Relaxed structures from a DFT study of AlEt3 adsorbed on bare α-Al2O3(0001)

They can include metastable forms and reference structures, such as a clean host or a free molecule. Learned potentials proposed many of the starting structures, and made any amorphous part.

A slab (Al57C6H15O84), relaxed in r2SCAN+rVV10 with the first 35 atoms held:
162
Lattice="12.5758 0 0 -6.2879 10.891 0 0 0 28" pbc="T T F"
Al 0.001 0 5
Al 8.085 1.556 5
Al 3.594 3.112 5
Al -0.897 4.668 5
Al 7.187 6.224 5
Al 2.696 7.78 5
Al -1.796 9.335 5
O 11.002 0.59 5.137
O 1.299 1.069 5.137
O 3.871 1.453 5.137
O 6.511 2.146 5.137
O 9.383 2.625 5.137
O -0.621 3.009 5.137
O 2.019 3.702 5.137
O 4.892 4.181 5.137
O 7.464 4.565 5.137
O -2.472 5.258 5.137
O 0.401 5.737 5.137
O 2.972 6.121 5.137
O 5.612 6.814 5.137
O -4.091 7.293 5.137
O -1.519 7.677 5.137
O 1.121 8.369 5.137
O 3.994 8.848 5.137
O 6.565 9.233 5.137
O -3.37 9.925 5.137
O -0.498 10.404 5.137
O 2.074 10.789 5.137
Al 5.391 1.038 6.002
Al 0.899 2.594 6.002
Al 8.984 4.149 6.002
Al 4.492 5.705 6.002
Al 0.001 7.261 6.002
Al -4.49 8.817 6.002
Al 3.594 10.373 6.002
Al 2.697 0.52 6.284
Al 10.779 2.075 6.285
Al 6.288 3.631 6.283
Al 1.797 5.186 6.283
Al -2.695 6.741 6.284
Al 5.391 8.299 6.284
Al 0.899 9.856 6.282
O 4.279 0.062 7.285
O 6.79 0.56 7.274
O 9.592 0.928 7.281
O -0.215 1.62 7.282
O 2.294 2.12 7.276
O 5.104 2.493 7.281
O 7.87 3.177 7.278
O 10.386 3.671 7.283
O 0.607 4.048 7.284
O 3.376 4.729 7.282
O 5.891 5.231 7.279
O 8.698 5.603 7.281
O -1.11 6.288 7.28
O 1.406 6.783 7.281
O 4.206 7.153 7.277
O 6.974 7.839 7.285
O -3.085 8.34 7.284
O -0.286 8.712 7.281
O 2.477 9.399 7.285
O 4.996 9.896 7.281
O -4.777 10.271 7.282
Al -0.003 0.003 8.174
Al 8.079 1.558 8.15
Al 3.59 3.108 8.173
Al -0.902 4.67 8.18
Al 7.189 6.217 8.177
Al 2.704 7.779 8.168
Al -1.789 9.337 8.174
Al 5.386 1.045 8.61
Al 0.894 2.598 8.578
Al 8.986 4.149 8.605
Al 4.493 5.702 8.576
Al 0.002 7.254 8.573
Al -4.485 8.817 8.577
Al 3.592 10.374 8.603
O 8.342 0.114 9.482
O 11.175 0.483 9.476
O 1.112 0.988 9.487
O 3.861 1.676 9.451
O 6.696 2.027 9.471
O 9.209 2.507 9.461
O -0.609 3.212 9.491
O 2.181 3.591 9.485
O 4.708 4.095 9.48
O 7.465 4.778 9.464
O -2.286 5.152 9.467
O 0.217 5.65 9.485
O 2.991 6.325 9.485
O 5.777 6.696 9.489
O 8.306 7.205 9.486
O -1.488 7.886 9.494
O 1.292 8.25 9.47
O 3.812 8.741 9.457
O 6.586 9.441 9.473
O -3.188 9.813 9.473
O -0.657 10.314 9.482
Al 0.914 9.841 10.43
Al 2.714 0.53 10.469
Al 10.765 2.069 10.486
Al 6.29 3.614 10.474
Al 1.792 5.189 10.483
Al -2.693 6.737 10.483
Al 5.393 8.305 10.467
Al 8.093 1.578 10.7
Al 2.705 7.794 10.745
Al -0.002 0.004 10.751
Al 3.605 3.106 10.752
Al -0.919 4.664 10.763
Al 7.199 6.208 10.759
Al -1.78 9.366 10.755
O -0.415 1.521 11.636
O 2.48 2.007 11.633
O 5.118 2.682 11.596
O 7.703 3.085 11.583
O -2.051 3.557 11.612
O 0.61 4.257 11.627
O 3.193 4.637 11.618
O 6.074 5.108 11.636
O 8.716 5.795 11.621
O -1.297 6.196 11.632
O 1.578 6.692 11.619
O 4.212 7.379 11.636
O 6.793 7.743 11.617
O -2.897 8.241 11.624
O -0.25 8.96 11.629
O 2.305 9.344 11.565
O 5.176 9.782 11.597
O -4.762 10.481 11.613
O -2.178 10.887 11.586
O 9.563 1.104 11.664
Al 0.895 2.594 11.695
Al 4.495 5.71 11.688
Al -0.003 7.281 11.694
Al -4.484 8.818 11.707
O 6.981 0.569 11.802
Al 8.969 4.151 11.979
Al 3.624 10.345 11.972
Al 5.294 1.078 12.161
Al 7.47 0.86 13.573
H 3.739 9.093 13.656
H 9.572 3.923 13.813
H 7.749 4.269 13.756
H -1.917 9.873 13.918
H 4.03 10.876 13.941
H 4.471 1.556 14.053
C 5.355 0.909 14.227
H 1.464 9.231 14.153
C 8.582 3.805 14.306
C 3.486 9.965 14.282
C 1.967 10.152 14.451
C 8.349 2.328 14.627
C -1.436 10.43 14.723
H 9.319 1.897 14.907
H 5.802 1.466 15.058
H -0.614 9.816 15.092
H 8.722 4.44 15.185
H 4.022 9.741 15.207
H 1.755 10.296 15.518
H -2.157 10.54 15.537
H 7.772 2.287 15.562

A slab (Al57C6H15O84), relaxed in r2SCAN+rVV10 with the first 35 atoms held:
162
Lattice="12.5758 0 0 -6.2879 10.891 0 0 0 28" pbc="T T F"
Al 0.001 0 5
Al 8.085 1.556 5
Al 3.594 3.112 5
Al -0.897 4.668 5
Al 7.187 6.224 5
Al 2.696 7.78 5
Al -1.796 9.335 5
O 11.002 0.59 5.137
O 1.299 1.069 5.137
O 3.871 1.453 5.137
O 6.511 2.146 5.137
O 9.383 2.625 5.137
O -0.621 3.009 5.137
O 2.019 3.702 5.137
O 4.892 4.181 5.137
O 7.464 4.565 5.137
O -2.472 5.258 5.137
O 0.401 5.737 5.137
O 2.972 6.121 5.137
O 5.612 6.814 5.137
O -4.091 7.293 5.137
O -1.519 7.677 5.137
O 1.121 8.369 5.137
O 3.994 8.848 5.137
O 6.565 9.233 5.137
O -3.37 9.925 5.137
O -0.498 10.404 5.137
O 2.074 10.789 5.137
Al 5.391 1.038 6.002
Al 0.899 2.594 6.002
Al 8.984 4.149 6.002
Al 4.492 5.705 6.002
Al 0.001 7.261 6.002
Al -4.49 8.817 6.002
Al 3.594 10.373 6.002
Al 2.696 0.519 6.281
Al 10.779 2.074 6.284
Al 6.29 3.631 6.283
Al 1.797 5.188 6.285
Al -2.695 6.743 6.285
Al 5.391 8.296 6.282
Al 0.9 9.854 6.285
O 4.277 0.064 7.284
O 6.787 0.561 7.282
O 9.592 0.935 7.283
O -0.208 1.62 7.276
O 2.301 2.115 7.284
O 5.101 2.492 7.282
O 7.87 3.169 7.285
O 10.385 3.671 7.283
O 0.611 4.047 7.283
O 3.38 4.732 7.277
O 5.896 5.225 7.28
O 8.697 5.594 7.276
O -1.115 6.287 7.284
O 1.402 6.789 7.288
O 4.203 7.153 7.277
O 6.971 7.839 7.277
O -3.088 8.343 7.287
O -0.289 8.717 7.289
O 2.476 9.398 7.282
O 4.99 9.894 7.272
O -4.773 10.269 7.268
Al -6.284 10.883 8.13
Al 8.083 1.551 8.181
Al 3.591 3.119 8.172
Al -0.898 4.666 8.175
Al 7.192 6.221 8.171
Al 2.702 7.783 8.18
Al -1.8 9.343 8.182
Al 5.393 1.04 8.577
Al 0.901 2.593 8.601
Al 8.982 4.144 8.579
Al 4.493 5.705 8.576
Al -0.003 7.269 8.582
Al -4.49 8.807 8.608
Al 3.59 10.374 8.604
O 11.191 0.506 9.444
O 6.574 9.452 9.444
O 8.361 0.11 9.473
O 1.125 0.947 9.474
O 3.885 1.66 9.478
O 6.678 2.029 9.486
O 9.202 2.534 9.493
O -0.614 3.211 9.477
O 2.204 3.596 9.46
O 4.705 4.093 9.485
O 7.479 4.76 9.485
O -2.308 5.135 9.491
O 0.21 5.652 9.475
O 2.99 6.323 9.489
O 5.781 6.695 9.47
O 8.3 7.172 9.451
O -1.515 7.892 9.484
O 1.287 8.262 9.499
O 3.804 8.741 9.458
O -3.214 9.83 9.489
O -0.696 10.327 9.502
Al 2.694 0.536 10.442
Al 10.79 2.064 10.478
Al 6.288 3.625 10.484
Al 1.793 5.187 10.469
Al -2.715 6.755 10.479
Al 5.406 8.3 10.452
Al 0.906 9.86 10.496
Al 7.188 6.235 10.749
Al 6.267 10.885 10.655
Al 8.098 1.538 10.767
Al 3.575 3.112 10.752
Al -0.899 4.665 10.751
Al 2.708 7.803 10.768
Al -1.833 9.333 10.769
O 5.154 9.793 11.528
O 6.959 0.447 11.636
O 9.625 1.113 11.617
O 2.432 1.993 11.584
O 5.095 2.688 11.621
O 7.689 3.067 11.627
O -2.003 3.543 11.639
O 0.621 4.255 11.595
O 3.183 4.628 11.638
O 6.067 5.115 11.616
O 8.701 5.808 11.634
O -1.304 6.194 11.617
O 1.58 6.68 11.621
O 4.226 7.372 11.629
O 6.797 7.762 11.579
O -2.956 8.232 11.609
O -0.295 8.929 11.633
O 2.322 9.326 11.649
O -2.248 10.862 11.639
Al 5.372 1.024 11.7
O -0.345 1.487 11.661
Al 8.988 4.143 11.697
Al 4.488 5.705 11.7
Al -0.002 7.266 11.713
O -4.893 10.429 11.773
Al 0.899 2.628 11.976
Al 3.624 10.368 12.001
Al -4.492 8.722 12.174
Al -5.598 10.701 13.476
H 10.817 0.418 13.619
H 1.73 3.34 13.709
H 0.008 2.783 13.933
H 4.715 9.507 13.89
H 7.831 7.801 14.143
H -2.382 8.819 14.082
C -4.561 8.888 14.239
C 5.078 10.511 14.162
H 2.651 1.273 14.294
C 1.048 2.709 14.308
C 1.575 1.273 14.481
C -3.145 9.106 14.808
H 7.271 9.11 15.018
H -2.972 10.153 15.053
H 1.003 3.287 15.235
H 1.445 0.982 15.531
H -2.982 8.522 15.717
C 4.848 10.754 15.658
H 11.457 0.866 15.947
H 3.801 10.649 15.954
H 5.423 10.048 16.263

A slab (Al57C6H15O84), relaxed in r2SCAN+rVV10 with the first 35 atoms held:
162
Lattice="12.5758 0 0 -6.2879 10.891 0 0 0 28" pbc="T T F"
Al 0.001 0 5
Al 8.085 1.556 5
Al 3.594 3.112 5
Al -0.897 4.668 5
Al 7.187 6.224 5
Al 2.696 7.78 5
Al -1.796 9.335 5
O 11.002 0.59 5.137
O 1.299 1.069 5.137
O 3.871 1.453 5.137
O 6.511 2.146 5.137
O 9.383 2.625 5.137
O -0.621 3.009 5.137
O 2.019 3.702 5.137
O 4.892 4.181 5.137
O 7.464 4.565 5.137
O -2.472 5.258 5.137
O 0.401 5.737 5.137
O 2.972 6.121 5.137
O 5.612 6.814 5.137
O -4.091 7.293 5.137
O -1.519 7.677 5.137
O 1.121 8.369 5.137
O 3.994 8.848 5.137
O 6.565 9.233 5.137
O -3.37 9.925 5.137
O -0.498 10.404 5.137
O 2.074 10.789 5.137
Al 5.391 1.038 6.002
Al 0.899 2.594 6.002
Al 8.984 4.149 6.002
Al 4.492 5.705 6.002
Al 0.001 7.261 6.002
Al -4.49 8.817 6.002
Al 3.594 10.373 6.002
Al 2.688 0.514 6.281
Al 10.785 2.075 6.286
Al 6.296 3.64 6.277
Al 1.793 5.194 6.282
Al -2.695 6.738 6.288
Al 5.39 8.299 6.287
Al 0.901 9.847 6.283
O 4.279 0.057 7.292
O 6.794 0.568 7.282
O 9.608 0.933 7.279
O -0.2 1.611 7.283
O 2.324 2.102 7.296
O 5.09 2.483 7.283
O 7.861 3.159 7.294
O 10.386 3.664 7.282
O 0.622 4.04 7.278
O 3.371 4.742 7.265
O 5.89 5.227 7.276
O 8.693 5.594 7.28
O -1.107 6.293 7.275
O 1.394 6.799 7.27
O 4.207 7.163 7.284
O 6.966 7.842 7.281
O -3.096 8.333 7.278
O -0.298 8.737 7.3
O 2.478 9.404 7.276
O 4.999 9.897 7.283
O -4.776 10.265 7.283
Al 8.125 1.539 8.184
Al 3.578 3.155 8.151
Al -0.886 4.672 8.175
Al 7.185 6.231 8.178
Al 2.686 7.788 8.178
Al -1.829 9.311 8.197
Al -6.282 10.881 8.187
Al 5.391 1.025 8.479
Al 0.9 2.576 8.598
Al 9.011 4.151 8.615
Al 4.474 5.745 8.61
Al 0.003 7.267 8.599
Al -4.503 8.801 8.602
Al 3.608 10.365 8.599
O 4.695 4.071 9.415
O 7.449 4.767 9.443
O -2.267 5.158 9.435
O 2.947 6.343 9.434
O 8.386 0.115 9.473
O 11.183 0.482 9.489
O 1.135 0.956 9.492
O 6.639 2.022 9.496
O 9.16 2.521 9.496
O -0.602 3.208 9.464
O 2.225 3.559 9.46
O 0.231 5.644 9.476
O 5.804 6.658 9.501
O 8.29 7.181 9.473
O -1.509 7.903 9.486
O 1.291 8.277 9.482
O 3.813 8.75 9.47
O 6.568 9.422 9.491
O -3.199 9.796 9.477
O 4.001 1.61 9.605
O -0.675 10.41 9.556
Al 6.266 3.666 10.2
Al 2.672 0.476 10.543
Al 10.784 2.094 10.5
Al 1.825 5.2 10.483
Al -2.726 6.69 10.483
Al 5.381 8.253 10.501
Al 0.936 9.854 10.518
Al -0.904 4.658 10.748
Al 8.124 1.583 10.81
Al 3.577 3.156 10.773
Al 7.171 6.172 10.802
Al 2.717 7.763 10.756
Al -1.827 9.287 10.815
Al 6.279 10.875 10.768
Al 5.356 0.959 11.078
O 6.945 0.491 11.574
O -0.382 1.518 11.633
O 2.482 2.016 11.633
O 5.189 2.673 11.591
O -2.033 3.559 11.568
O 0.637 4.248 11.605
O 3.248 4.679 11.562
O 8.701 5.721 11.55
O -1.299 6.181 11.623
O 1.584 6.672 11.632
O 4.225 7.321 11.569
O -2.948 8.181 11.646
O -0.271 8.904 11.623
O 2.313 9.298 11.635
O 5.171 9.764 11.638
O -2.209 10.836 11.619
O 9.62 1.135 11.661
O 7.7 3.147 11.724
O 6.776 7.694 11.66
O -4.788 10.436 11.652
Al 0.902 2.597 11.825
O 6.002 5.024 11.762
Al 0.004 7.245 11.792
Al -4.516 8.776 11.839
Al 3.606 10.363 11.822
Al 9.128 4.213 12.328
Al 4.372 5.781 12.344
Al 6.279 3.502 12.782
H 6.173 0.779 14.207
H 2.041 5.35 14.237
C 9.152 4.425 14.281
C 4.188 5.751 14.3
H -3.566 6.597 14.268
H 3.01 3.916 14.489
H -2.351 4.436 14.522
H 7.463 5.815 14.53
H 7.737 1.48 14.572
C 6.095 2.935 14.625
H 4.08 6.806 14.591
C 2.935 4.978 14.745
C 6.675 1.523 14.83
C 8.531 5.746 14.764
H 5.028 2.932 14.872
H 8.754 3.584 14.854
H 5.056 5.403 14.867
H 6.556 3.641 15.319
H 2.759 5.04 15.823
H 8.632 5.894 15.843
H 6.577 1.202 15.87

A slab (Al57C6H15O84), relaxed in r2SCAN+rVV10 with the first 35 atoms held:
162
Lattice="12.5758 0 0 -6.2879 10.891 0 0 0 28" pbc="T T F"
Al 0.001 0 5
Al 8.085 1.556 5
Al 3.594 3.112 5
Al -0.897 4.668 5
Al 7.187 6.224 5
Al 2.696 7.78 5
Al -1.796 9.335 5
O 11.002 0.59 5.137
O 1.299 1.069 5.137
O 3.871 1.453 5.137
O 6.511 2.146 5.137
O 9.383 2.625 5.137
O -0.621 3.009 5.137
O 2.019 3.702 5.137
O 4.892 4.181 5.137
O 7.464 4.565 5.137
O -2.472 5.258 5.137
O 0.401 5.737 5.137
O 2.972 6.121 5.137
O 5.612 6.814 5.137
O -4.091 7.293 5.137
O -1.519 7.677 5.137
O 1.121 8.369 5.137
O 3.994 8.848 5.137
O 6.565 9.233 5.137
O -3.37 9.925 5.137
O -0.498 10.404 5.137
O 2.074 10.789 5.137
Al 5.391 1.038 6.002
Al 0.899 2.594 6.002
Al 8.984 4.149 6.002
Al 4.492 5.705 6.002
Al 0.001 7.261 6.002
Al -4.49 8.817 6.002
Al 3.594 10.373 6.002
Al 2.703 0.528 6.276
Al 10.777 2.081 6.282
Al 6.288 3.627 6.289
Al 1.797 5.187 6.287
Al -2.692 6.736 6.283
Al 5.383 8.294 6.282
Al 0.903 9.854 6.286
O 4.268 0.048 7.293
O 6.794 0.554 7.282
O 9.605 0.929 7.279
O -0.221 1.63 7.266
O 2.297 2.115 7.277
O 5.1 2.482 7.28
O 7.876 3.182 7.276
O 10.377 3.688 7.27
O 0.614 4.051 7.283
O 3.374 4.73 7.282
O 5.886 5.221 7.278
O 8.684 5.626 7.3
O -1.115 6.292 7.276
O 1.406 6.785 7.282
O 4.207 7.154 7.282
O 6.974 7.836 7.292
O -3.087 8.346 7.281
O -0.274 8.712 7.278
O 2.495 9.391 7.282
O 5.018 9.883 7.297
O -4.791 10.262 7.283
Al -0.014 0.042 8.155
Al 8.097 1.562 8.176
Al 3.592 3.119 8.179
Al -0.908 4.677 8.178
Al 7.153 6.199 8.197
Al 2.7 7.771 8.185
Al -1.758 9.319 8.182
Al -4.49 8.805 8.478
Al 5.418 1.04 8.614
Al 0.881 2.633 8.61
Al 8.985 4.156 8.6
Al 4.48 5.688 8.603
Al 0.014 7.255 8.599
Al 3.596 10.358 8.597
O 1.101 0.962 9.419
O 3.859 1.656 9.446
O 6.714 2.048 9.438
O -0.646 3.229 9.436
O 8.382 0.097 9.464
O 11.209 0.451 9.465
O 9.213 2.533 9.477
O 2.212 3.547 9.499
O 4.699 4.068 9.478
O 7.473 4.793 9.487
O -2.303 5.166 9.482
O 0.219 5.639 9.466
O 2.975 6.312 9.489
O 5.784 6.684 9.477
O -1.498 7.894 9.472
O 1.302 8.261 9.486
O 3.829 8.738 9.491
O -3.242 9.8 9.491
O -0.721 10.3 9.492
O 8.308 7.301 9.558
O 6.694 9.391 9.601
Al 2.676 0.552 10.202
Al 10.809 2.09 10.489
Al 6.256 3.578 10.491
Al 1.788 5.143 10.496
Al -2.658 6.743 10.521
Al 5.366 8.258 10.54
Al 0.902 9.873 10.497
Al 8.079 1.548 10.748
Al -0.015 0.048 10.778
Al 3.578 3.059 10.805
Al -0.876 4.654 10.754
Al 7.155 6.175 10.815
Al 2.684 7.764 10.767
Al -1.759 9.358 10.803
Al -4.525 8.737 11.079
O 6.949 0.451 11.563
O 9.619 1.137 11.607
O -0.346 1.566 11.585
O 5.105 2.611 11.574
O 7.684 3.071 11.624
O -2.009 3.563 11.632
O 0.632 4.213 11.561
O 6.034 5.071 11.647
O 8.711 5.793 11.624
O -1.279 6.189 11.635
O 1.577 6.654 11.638
O 4.194 7.327 11.65
O 6.772 7.725 11.617
O -2.937 8.272 11.58
O 2.309 9.298 11.632
O 5.177 9.796 11.63
O -4.691 10.452 11.583
O 4.098 0.033 11.705
O 3.183 4.586 11.653
O -0.263 8.915 11.654
O 2.409 1.91 11.758
Al 8.987 4.135 11.792
Al 4.466 5.667 11.835
Al 0.014 7.254 11.83
Al 3.596 10.374 11.814
Al 5.526 1.087 12.321
Al 0.786 2.677 12.344
Al 2.687 0.386 12.779
H 7.277 9.083 14.113
C 5.573 1.027 14.278
C 0.791 2.839 14.295
H 2.083 4.597 14.332
H 0.775 10.324 14.342
H -0.127 3.409 14.503
H -6.102 10.603 14.457
H 6.275 1.828 14.551
H 2.941 3.102 14.648
H -0.863 9.751 14.562
C -3.916 10.715 14.607
C -5.256 9.973 14.746
H 4.65 1.293 14.803
C 1.997 3.627 14.831
C -0.184 10.575 14.805
H 0.669 1.908 14.853
H -3.094 10.044 14.884
H 2.428 0.658 15.31
H -5.427 9.647 15.776
H 1.939 3.813 15.908
H -0.043 10.57 15.89

The free adsorbate (AlC6H15), relaxed in r2SCAN+rVV10:
22
AlC6H15
Al 0.424 0.118 0.007
C -1.325 2.585 -0.083
C 0.089 2.048 0.17
H -1.674 2.345 -1.09
H -2.049 2.154 0.611
H -1.381 3.672 0.024
H 0.417 2.341 1.178
H 0.805 2.554 -0.491
C -2.439 -0.853 0.194
C -0.98 -1.255 -0.047
H -2.784 -0.126 -0.543
H -3.119 -1.709 0.148
H -2.572 -0.391 1.175
H -0.684 -2.036 0.667
H -0.891 -1.758 -1.021
C 2.53 -1.991 -0.114
C 2.292 -0.476 -0.116
H 1.998 -2.482 -0.932
H 3.587 -2.25 -0.215
H 2.173 -2.452 0.811
H 2.719 -0.035 -1.028
H 2.865 -0.004 0.693
